Relaxed structures from a DFT study of interstitial H at the perfect screw dislocation in Si (Fd-3m)

They can include metastable forms and reference structures, such as a clean host or a free molecule. Learned potentials proposed many of the starting structures, and made any amorphous part.

The defect in the dipole's cell (HSi576, charge +1), relaxed in r2SCAN:
577
Lattice="20.3435 -18.8596 1.9249 19.8426 18.8596 -1.9245 0 0 15.3992" pbc="T T T"
Si 28.891 9.823 -0.961
Si 13.286 8.962 -0.685
Si 26.655 9.088 -0.737
Si 13.28 6.607 -0.622
Si 24.411 13.013 -0.577
Si 17.763 5.877 -0.459
Si 24.434 5.936 -0.535
Si 19.973 9.042 -0.492
Si 15.504 9.771 -0.549
Si 22.194 9.848 -0.537
Si 15.505 12.129 -0.516
Si 22.188 12.206 -0.484
Si 19.98 6.686 -0.45
Si 17.722 12.933 -0.442
Si 17.791 3.524 -0.319
Si 17.701 15.288 -0.311
Si 19.912 16.105 -0.291
Si 13.57 -0.451 0.05
Si 15.735 0.365 -0.026
Si 39.062 0.386 0.01
Si 19.851 18.456 -0.045
Si 5.596 0.442 0.08
Si 24.626 -3.525 0.407
Si 13.505 -2.809 0.36
Si 5.486 2.785 0.358
Si 34.528 3.474 0.382
Si 28.775 0.133 0.482
Si 32.306 2.651 0.507
Si 11.319 -3.698 0.643
Si 26.854 -2.746 0.557
Si 7.718 3.507 0.609
Si 11.308 -6.016 0.716
Si 7.711 5.881 0.706
Si 29.145 -6.679 0.847
Si 30.019 6.684 0.845
Si 29.144 -9.042 0.923
Si 30.023 9.043 0.917
Si 9.056 -6.679 1.04
Si 9.927 9.012 0.976
Si 9.926 6.648 1.054
Si 31.362 -5.918 1.197
Si 27.763 6.027 1.166
Si 12.163 9.752 1.198
Si 25.543 9.857 1.237
Si 31.359 -3.546 1.301
Si 27.73 3.702 1.253
Si 14.41 5.844 1.349
Si 25.544 12.221 1.299
Si 6.763 -2.662 1.377
Si 12.204 2.678 1.351
Si 16.632 6.646 1.441
Si 23.321 6.713 1.403
Si 16.626 9.002 1.393
Si 23.317 9.07 1.371
Si 18.846 9.807 1.433
Si 14.381 12.909 1.398
Si 4.544 -3.484 1.499
Si 33.586 -2.807 1.536
Si 25.551 2.787 1.516
Si 14.425 3.486 1.495
Si 21.102 5.906 1.482
Si 18.838 12.163 1.477
Si 21.055 12.969 1.465
Si 10.286 -0.547 1.603
Si 18.914 2.737 1.639
Si 21.125 3.55 1.615
Si 21.028 15.323 1.605
Si 33.478 -0.462 1.822
Si 23.322 -0.386 1.929
Si 2.197 0.417 1.906
Si 12.405 0.355 1.884
Si 18.988 0.387 1.907
Si 25.486 0.429 1.864
Si 35.702 0.36 1.913
Si 16.782 -0.43 1.957
Si 6.675 -0.338 2.027
Si 19.158 -16.122 2.178
Si 21.369 -15.306 2.201
Si 21.273 -3.543 2.214
Si 16.832 -2.783 2.188
Si 21.347 -12.952 2.332
Si 19.087 -6.701 2.34
Si 14.62 -3.586 2.29
Si 23.483 -2.729 2.266
Si 35.655 2.704 2.26
Si 4.361 3.574 2.284
Si 16.885 -12.219 2.37
Si 23.566 -12.15 2.409
Si 16.875 -9.86 2.422
Si 23.564 -9.793 2.443
Si 19.097 -9.057 2.381
Si 14.634 -5.94 2.419
Si 21.305 -5.897 2.353
Si 14.66 -13.022 2.459
Si 25.788 -6.636 2.522
Si 10.154 -2.771 2.51
Si 31.161 3.48 2.549
Si 12.417 -9.083 2.62
Si 25.785 -8.99 2.583
Si 12.418 -6.735 2.628
Si 28.041 -3.512 2.607
Si 28.028 -5.879 2.713
Si 8.813 2.868 2.656
Si 31.153 5.849 2.69
Si 28.786 0.518 2.913
Si 8.71 0.562 2.932
Si 28.893 9.836 2.897
Si 7.934 -5.862 3.033
Si 11.059 5.847 3.047
Si 32.513 -6.758 3.118
Si 28.917 2.848 3.053
Si 26.662 9.083 3.139
Si 7.946 -3.494 3.153
Si 30.25 -2.787 3.245
Si 11.062 3.481 3.185
Si 13.284 6.631 3.235
Si 26.657 6.725 3.154
Si 13.279 8.993 3.172
Si 24.436 5.933 3.323
Si 15.504 9.779 3.302
Si 22.19 9.841 3.311
Si 15.498 12.136 3.335
Si 24.407 13.003 3.262
Si 17.756 5.87 3.389
Si 19.975 6.679 3.396
Si 19.97 9.035 3.355
Si 22.187 12.198 3.362
Si 17.716 12.941 3.41
Si 34.714 -3.594 3.454
Si 3.394 -2.716 3.482
Si 15.564 2.698 3.476
Si 17.78 3.513 3.527
Si 24.453 3.577 3.451
Si 17.693 15.297 3.543
Si 36.925 -2.786 3.554
Si 22.242 2.767 3.561
Si 19.904 16.109 3.564
Si 26.733 -0.366 3.746
Si 3.24 -0.377 3.821
Si 36.876 -0.433 3.786
Si 15.606 0.356 3.831
Si 22.283 0.417 3.841
Si 39.082 0.385 3.835
Si 19.83 18.458 3.831
Si 13.381 -0.458 3.931
Si 20.095 -0.404 3.863
Si 5.406 0.437 3.899
Si 32.501 0.355 3.866
Si 22.494 -16.094 4.099
Si 18.031 -15.344 4.135
Si 17.949 -3.57 4.129
Si 20.16 -2.756 4.11
Si 13.491 -2.802 4.209
Si 30.4 -0.576 4.187
Si 5.473 2.795 4.21
Si 34.522 3.489 4.247
Si 18.008 -12.988 4.275
Si 24.687 -12.933 4.336
Si 20.228 -12.181 4.266
Si 20.22 -9.824 4.309
Si 15.754 -6.726 4.332
Si 22.434 -6.664 4.303
Si 17.972 -5.925 4.258
Si 24.627 -3.499 4.253
Si 13.541 -12.241 4.431
Si 15.758 -9.083 4.363
Si 22.442 -9.022 4.353
Si 24.657 -5.86 4.402
Si 26.848 -2.688 4.38
Si 32.302 2.68 4.386
Si 26.911 -12.154 4.509
Si 13.539 -9.887 4.498
Si 26.911 -9.8 4.524
Si 11.258 -3.522 4.457
Si 7.658 3.684 4.496
Si 11.267 -5.896 4.553
Si 7.67 6.002 4.572
Si 29.149 -6.694 4.703
Si 30.02 6.654 4.681
Si 29.14 -9.052 4.772
Si 9.931 9.02 4.828
Si 30.02 9.019 4.758
Si 9.051 -6.661 4.899
Si 9.923 6.663 4.899
Si 31.402 -6.034 5.028
Si 27.807 5.88 5.019
Si 31.417 -3.716 5.11
Si 27.81 3.5 5.108
Si 12.16 9.771 5.075
Si 25.529 9.878 5.083
Si 6.772 -2.694 5.197
Si 12.215 2.648 5.229
Si 14.41 5.83 5.197
Si 16.627 9 5.24
Si 23.312 9.069 5.221
Si 25.53 12.231 5.151
Si 4.55 -3.5 5.337
Si 14.434 3.468 5.348
Si 21.095 5.909 5.331
Si 16.631 6.641 5.291
Si 23.312 6.711 5.253
Si 18.848 9.806 5.281
Si 18.843 12.163 5.322
Si 14.383 12.91 5.258
Si 21.062 12.973 5.311
Si 33.599 -2.816 5.385
Si 25.577 2.783 5.376
Si 8.691 0.532 5.452
Si 18.906 2.737 5.485
Si 21.116 3.554 5.462
Si 21.039 15.33 5.45
Si 33.668 -0.457 5.698
Si 6.571 -0.371 5.732
Si 18.965 0.385 5.735
Si 25.67 0.441 5.682
Si 16.776 -0.434 5.761
Si 23.45 -0.379 5.77
Si 2.194 0.416 5.805
Si 35.832 0.361 5.77
Si 12.302 0.324 5.878
Si 19.165 -16.125 6.022
Si 21.377 -15.314 6.046
Si 16.824 -2.784 6.029
Si 14.614 -3.593 6.135
Si 21.285 -3.533 6.068
Si 23.501 -2.72 6.123
Si 35.678 2.702 6.102
Si 4.358 3.573 6.14
Si 21.353 -12.959 6.18
Si 16.885 -12.211 6.223
Si 19.099 -9.051 6.233
Si 19.091 -6.695 6.193
Si 21.311 -5.889 6.205
Si 14.663 -13.013 6.32
Si 23.573 -12.157 6.259
Si 16.878 -9.854 6.274
Si 23.565 -9.801 6.292
Si 14.631 -5.947 6.26
Si 12.408 -9.087 6.441
Si 25.792 -9.021 6.426
Si 12.408 -6.729 6.429
Si 25.785 -6.659 6.364
Si 28.009 -3.513 6.422
Si 8.822 2.753 6.362
Si 31.125 3.484 6.424
Si 10.164 -2.88 6.504
Si 31.138 5.854 6.546
Si 28.01 -5.878 6.554
Si 30.37 -0.597 6.689
Si 28.89 9.819 6.737
Si 10.268 -0.576 6.781
Si 7.917 -5.857 6.891
Si 11.043 5.843 6.889
Si 26.652 6.726 6.943
Si 32.506 -6.735 7.015
Si 7.916 -3.493 7.032
Si 30.258 -2.902 6.951
Si 11.03 3.476 7.007
Si 13.287 8.96 7.014
Si 26.657 9.076 6.956
Si 28.919 2.75 7.055
Si 13.281 6.606 7.077
Si 24.409 13.016 7.12
Si 17.763 5.877 7.241
Si 24.437 5.929 7.163
Si 19.98 6.685 7.249
Si 19.972 9.041 7.207
Si 15.505 9.771 7.151
Si 22.193 9.847 7.162
Si 15.505 12.128 7.184
Si 22.188 12.206 7.214
Si 34.71 -3.596 7.309
Si 3.413 -2.717 7.322
Si 15.582 2.706 7.335
Si 24.446 3.575 7.293
Si 17.723 12.933 7.258
Si 36.919 -2.784 7.416
Si 22.235 2.767 7.401
Si 17.792 3.523 7.381
Si 17.702 15.288 7.389
Si 19.912 16.105 7.409
Si 32.402 0.32 7.571
Si 22.28 0.414 7.642
Si 3.37 -0.374 7.678
Si 20.076 -0.404 7.689
Si 26.665 -0.378 7.717
Si 36.872 -0.435 7.686
Si 15.735 0.365 7.675
Si 39.061 0.386 7.71
Si 19.85 18.457 7.656
Si 13.571 -0.451 7.75
Si 5.595 0.442 7.78
Si 22.489 -16.091 7.96
Si 18.044 -15.338 7.981
Si 17.941 -3.565 7.975
Si 20.152 -2.754 7.955
Si 28.783 0.531 7.985
Si 18.015 -12.984 8.121
Si 20.233 -12.179 8.112
Si 17.966 -5.921 8.107
Si 24.642 -3.509 8.103
Si 13.505 -2.81 8.06
Si 5.486 2.786 8.058
Si 34.53 3.475 8.082
Si 24.69 -12.931 8.196
Si 20.223 -9.824 8.156
Si 15.753 -9.08 8.213
Si 22.444 -9.022 8.2
Si 15.746 -6.723 8.183
Si 22.436 -6.666 8.152
Si 24.659 -5.867 8.247
Si 26.863 -2.702 8.249
Si 32.313 2.649 8.197
Si 13.527 -12.226 8.282
Si 13.525 -9.862 8.345
Si 11.319 -3.699 8.342
Si 7.718 3.507 8.308
Si 26.905 -12.132 8.407
Si 26.908 -9.782 8.401
Si 11.307 -6.018 8.415
Si 7.711 5.881 8.405
Si 29.145 -6.678 8.546
Si 30.015 6.679 8.533
Si 29.144 -9.042 8.623
Si 30.023 9.037 8.613
Si 9.055 -6.681 8.739
Si 9.927 9.011 8.675
Si 9.926 6.648 8.753
Si 31.36 -5.913 8.894
Si 27.745 3.689 8.912
Si 27.765 6.01 8.853
Si 12.163 9.751 8.896
Si 25.542 9.861 8.925
Si 31.356 -3.539 8.993
Si 14.41 5.844 9.049
Si 25.544 12.223 8.993
Si 6.762 -2.661 9.076
Si 12.205 2.678 9.051
Si 16.632 6.645 9.141
Si 23.321 6.711 9.099
Si 16.626 9.002 9.092
Si 23.317 9.069 9.069
Si 18.846 9.807 9.132
Si 14.381 12.909 9.098
Si 4.543 -3.482 9.197
Si 33.585 -2.807 9.236
Si 25.565 2.794 9.221
Si 14.426 3.486 9.194
Si 21.102 5.906 9.18
Si 18.839 12.162 9.177
Si 21.056 12.969 9.164
Si 10.286 -0.547 9.302
Si 18.915 2.736 9.339
Si 21.126 3.55 9.314
Si 21.028 15.323 9.305
Si 33.475 -0.463 9.517
Si 25.495 0.436 9.544
Si 23.333 -0.384 9.622
Si 2.197 0.417 9.606
Si 12.405 0.355 9.584
Si 18.989 0.387 9.609
Si 35.699 0.359 9.614
Si 16.782 -0.43 9.658
Si 6.675 -0.337 9.727
Si 19.16 -16.122 9.877
Si 21.37 -15.305 9.9
Si 21.277 -3.541 9.913
Si 16.832 -2.783 9.888
Si 21.348 -12.951 10.031
Si 19.088 -6.7 10.039
Si 14.62 -3.586 9.99
Si 23.488 -2.725 9.961
Si 35.662 2.705 9.956
Si 4.361 3.574 9.984
Si 16.884 -12.217 10.069
Si 23.567 -12.149 10.108
Si 16.876 -9.859 10.121
Si 23.565 -9.792 10.142
Si 19.098 -9.056 10.08
Si 14.633 -5.941 10.118
Si 21.307 -5.895 10.051
Si 14.661 -13.022 10.157
Si 25.789 -6.632 10.219
Si 10.155 -2.771 10.209
Si 31.161 3.496 10.232
Si 12.415 -9.085 10.317
Si 25.785 -8.987 10.281
Si 12.418 -6.737 10.327
Si 28.039 -3.504 10.29
Si 28.027 -5.872 10.409
Si 8.813 2.868 10.356
Si 31.157 5.86 10.381
Si 28.798 0.565 10.51
Si 8.71 0.562 10.631
Si 28.894 9.839 10.591
Si 7.934 -5.862 10.73
Si 28.915 2.877 10.741
Si 11.06 5.847 10.746
Si 32.513 -6.76 10.812
Si 26.648 6.748 10.822
Si 26.659 9.099 10.829
Si 7.946 -3.494 10.852
Si 30.245 -2.78 10.936
Si 11.062 3.481 10.884
Si 13.284 6.632 10.934
Si 13.279 8.993 10.871
Si 24.436 5.938 11.022
Si 15.505 9.779 11.002
Si 22.191 9.841 11.009
Si 15.499 12.135 11.034
Si 24.408 13.002 10.96
Si 24.452 3.58 11.143
Si 17.757 5.87 11.089
Si 19.976 6.679 11.095
Si 19.97 9.035 11.055
Si 22.187 12.198 11.061
Si 17.717 12.94 11.109
Si 34.715 -3.595 11.152
Si 3.394 -2.716 11.181
Si 15.565 2.698 11.176
Si 17.78 3.514 11.226
Si 17.694 15.296 11.243
Si 36.926 -2.787 11.254
Si 22.243 2.769 11.261
Si 19.905 16.108 11.264
Si 26.77 -0.347 11.409
Si 3.241 -0.377 11.521
Si 36.875 -0.433 11.486
Si 15.607 0.357 11.532
Si 22.294 0.42 11.536
Si 39.081 0.385 11.535
Si 19.831 18.458 11.53
Si 13.381 -0.457 11.631
Si 20.104 -0.401 11.564
Si 5.406 0.437 11.598
Si 32.493 0.353 11.566
Si 22.494 -16.093 11.799
Si 18.035 -15.343 11.834
Si 17.952 -3.568 11.828
Si 20.164 -2.753 11.808
Si 30.371 -0.553 11.837
Si 24.636 -3.491 11.948
Si 13.491 -2.801 11.908
Si 5.473 2.795 11.909
Si 34.533 3.496 11.941
Si 18.009 -12.986 11.972
Si 24.687 -12.933 12.036
Si 20.229 -12.179 11.966
Si 20.222 -9.822 12.007
Si 15.757 -6.722 12.03
Si 22.438 -6.66 12.001
Si 17.975 -5.922 11.957
Si 13.545 -12.233 12.126
Si 15.761 -9.079 12.061
Si 22.444 -9.019 12.052
Si 24.661 -5.853 12.099
Si 26.856 -2.672 12.067
Si 32.314 2.688 12.055
Si 26.911 -12.153 12.208
Si 13.542 -9.881 12.195
Si 26.911 -9.799 12.222
Si 11.259 -3.521 12.156
Si 7.658 3.684 12.195
Si 11.267 -5.894 12.251
Si 7.67 6.002 12.271
Si 29.148 -6.693 12.398
Si 30.026 6.672 12.37
Si 29.14 -9.051 12.47
Si 9.931 9.021 12.527
Si 30.023 9.034 12.456
Si 9.051 -6.659 12.597
Si 9.923 6.664 12.598
Si 31.402 -6.037 12.722
Si 27.772 3.594 12.723
Si 27.794 5.957 12.701
Si 31.42 -3.721 12.791
Si 12.16 9.771 12.773
Si 25.529 9.88 12.781
Si 6.772 -2.694 12.897
Si 12.215 2.649 12.929
Si 14.41 5.831 12.896
Si 16.627 9 12.94
Si 23.312 9.072 12.921
Si 25.531 12.233 12.851
Si 4.551 -3.501 13.035
Si 14.434 3.469 13.048
Si 21.095 5.91 13.03
Si 16.632 6.641 12.991
Si 23.312 6.715 12.95
Si 18.849 9.806 12.98
Si 18.843 12.163 13.022
Si 14.383 12.91 12.957
Si 21.063 12.973 13.011
Si 33.598 -2.817 13.083
Si 25.576 2.796 13.075
Si 21.039 15.329 13.15
Si 8.691 0.532 13.152
Si 18.906 2.738 13.185
Si 21.116 3.555 13.16
Si 33.663 -0.455 13.396
Si 6.572 -0.371 13.432
Si 18.969 0.387 13.433
Si 25.701 0.449 13.35
Si 16.779 -0.433 13.46
Si 23.469 -0.37 13.468
Si 2.195 0.415 13.505
Si 35.829 0.361 13.47
Si 12.302 0.324 13.578
Si 19.166 -16.125 13.722
Si 21.377 -15.314 13.746
Si 16.826 -2.782 13.727
Si 14.616 -3.59 13.834
Si 21.29 -3.529 13.767
Si 23.508 -2.716 13.819
Si 35.677 2.702 13.8
Si 4.358 3.573 13.84
Si 21.354 -12.959 13.879
Si 16.889 -12.207 13.921
Si 19.102 -9.048 13.932
Si 19.094 -6.692 13.892
Si 21.315 -5.886 13.903
Si 14.667 -13.006 14.015
Si 23.573 -12.157 13.958
Si 16.881 -9.85 13.972
Si 23.565 -9.801 13.991
Si 14.634 -5.944 13.959
Si 12.412 -9.078 14.138
Si 25.792 -9.021 14.124
Si 12.41 -6.723 14.128
Si 25.785 -6.659 14.062
Si 28.011 -3.511 14.112
Si 8.822 2.754 14.062
Si 31.198 3.534 14.1
Si 10.164 -2.88 14.203
Si 31.152 5.902 14.244
Si 28.011 -5.879 14.251
Si 30.401 -0.632 14.371
Si 10.267 -0.575 14.481
Si 7.918 -5.857 14.59
Si 30.269 -2.934 14.645
Si 11.043 5.844 14.589
Si 32.505 -6.734 14.713
Si 7.916 -3.493 14.731
Si 28.934 3.119 14.672
Si 11.03 3.476 14.706
Si 26.646 6.74 14.651
Si 34.71 -3.595 15.008
Si 3.414 -2.719 15.023
H 28.851 1.547 14.999
Si 15.581 2.706 15.035
Si 24.442 3.581 14.991
Si 36.919 -2.784 15.115
Si 22.233 2.768 15.1
Si 32.403 0.324 15.275
Si 22.288 0.416 15.339
Si 3.371 -0.376 15.378
Si 20.081 -0.402 15.387
Si 26.595 -0.427 15.42
Si 36.872 -0.435 15.384
Si 22.489 -16.091 15.66
Si 18.043 -15.338 15.681
Si 17.943 -3.562 15.674
Si 20.155 -2.752 15.653
Si 18.014 -12.984 15.82
Si 20.232 -12.18 15.811
Si 17.969 -5.917 15.806
Si 24.689 -12.932 15.895
Si 20.221 -9.826 15.856
Si 15.759 -9.072 15.912
Si 22.442 -9.026 15.9
Si 15.749 -6.717 15.882
Si 22.431 -6.671 15.852
Si 24.655 -5.88 15.948
Si 13.546 -12.206 15.981
Si 13.531 -9.846 16.044
Si 26.905 -12.133 16.107
Si 26.908 -9.783 16.1
